Relaxed crystal structures

BeSnAsP (Cc), relaxed in HSE06:
{"group": "Cc", "cell": {"a": 7.773, "b": 7.773, "c": 6.736, "beta": 124.95}, "sites": [["Be", "4a", 0, 0.1159, 0], ["Sn", "4a", 0.0124, 0.3709, 0.4999], ["As", "4a", 0.3541, 0.1519, 0.2497], ["P", "4a", 0.4064, 0.4, 0.7501]]}

CsSn2As3 (P-4m2), relaxed in HSE06:
{"group": "P-4m2", "cell": {"a": 4.183, "c": 10.991}, "sites": [["Cs", "1d", 0, 0, 0.5], ["Sn", "2g", 0, 0.5, 0.1531], ["As", "1a", 0, 0, 0], ["As", "2f", 0.5, 0.5, 0.2903]]}

CsSn3As3 (Pnma), relaxed in HSE06:
{"group": "Pnma", "cell": {"a": 10.75, "b": 4.116, "c": 21.021}, "sites": [["Cs", "4c", 0.2679, 0.25, 0.4553], ["Sn", "4c", 0.6622, 0.25, 0.3394], ["Sn", "4c", 0.8816, 0.75, 0.2414], ["Sn", "4c", -0.0069, 0.75, 0.3686], ["As", "4c", 0.5148, 0.75, 0.3656], ["As", "4c", 0.727, 0.25, 0.2193], ["As", "4c", 0.8536, 0.25, 0.4148]]}

CsSn3Sb3 (Pnma), relaxed in HSE06:
{"group": "Pnma", "cell": {"a": 11.171, "b": 4.41, "c": 21.738}, "sites": [["Cs", "4c", 0.264, 0.25, 0.4596], ["Sn", "4c", 0.6792, 0.25, 0.3443], ["Sn", "4c", 0.8986, 0.75, 0.2425], ["Sn", "4c", 0.0223, 0.75, 0.3617], ["Sb", "4c", 0.5265, 0.75, 0.3715], ["Sb", "4c", 0.7395, 0.25, 0.2189], ["Sb", "4c", 0.8875, 0.25, 0.4163]]}

CsSn2GeSb3 (Pnma), relaxed in HSE06:
{"group": "Pnma", "cell": {"a": 11.12, "b": 4.331, "c": 21.532}, "sites": [["Cs", "4c", 0.2559, 0.25, 0.4622], ["Sn", "4c", 0.6799, 0.25, 0.3395], ["Ge", "4c", 0.8988, 0.75, 0.2402], ["Sn", "4c", 0.0226, 0.75, 0.3511], ["Sb", "4c", 0.5242, 0.75, 0.3661], ["Sb", "4c", 0.7567, 0.25, 0.2155], ["Sb", "4c", 0.8914, 0.25, 0.4106]]}

CsSn3BiSb2 (Pnma), relaxed in HSE06:
{"group": "Pnma", "cell": {"a": 11.3, "b": 4.45, "c": 21.943}, "sites": [["Cs", "4c", 0.243, 0.25, 0.4585], ["Sn", "4c", 0.6752, 0.25, 0.3437], ["Sn", "4c", 0.8912, 0.75, 0.2418], ["Sn", "4c", 0.0151, 0.75, 0.359], ["Bi", "4c", 0.5195, 0.75, 0.3747], ["Sb", "4c", 0.7345, 0.25, 0.2194], ["Sb", "4c", 0.8834, 0.25, 0.4133]]}

RbSn3Sb3 (Pnma), relaxed in HSE06:
{"group": "Pnma", "cell": {"a": 11.071, "b": 4.396, "c": 21.411}, "sites": [["Rb", "4c", 0.2544, 0.25, 0.4549], ["Sn", "4c", 0.6626, 0.25, 0.3474], ["Sn", "4c", 0.8852, 0.75, 0.2444], ["Sn", "4c", 0.0097, 0.75, 0.3658], ["Sb", "4c", 0.5075, 0.75, 0.3733], ["Sb", "4c", 0.7243, 0.25, 0.2203], ["Sb", "4c", 0.8721, 0.25, 0.4209]]}

RbSn3Sb3 (Cmc21), relaxed in HSE06:
{"group": "Cmc2_1", "cell": {"a": 4.387, "b": 21.799, "c": 11.107}, "sites": [["Rb", "4a", 0, 0.203, 0.254], ["Sn", "4a", 0, 0.0953, 0.6618], ["Sn", "4a", 0, 0.4959, 0.8881], ["Sn", "4a", 0, 0.6161, 0.0076], ["Sb", "4a", 0, 0.62, 0.507], ["Sb", "4a", 0, 0.9714, 0.7284], ["Sb", "4a", 0, 0.169, 0.8686]]}

RbSn3Sb3 (P3m1), relaxed in HSE06:
{"group": "P3m1", "cell": {"a": 4.458, "c": 14.548}, "sites": [["Rb", "1a", 0, 0, 0], ["Sb", "1b", "1/3", "2/3", 0.175], ["Sn", "1c", "2/3", "1/3", 0.2699], ["Sb", "1a", 0, 0, 0.4257], ["Sn", "1b", "1/3", "2/3", 0.5117], ["Sn", "1b", "1/3", "2/3", 0.7085], ["Sb", "1c", "2/3", "1/3", 0.7973]]}
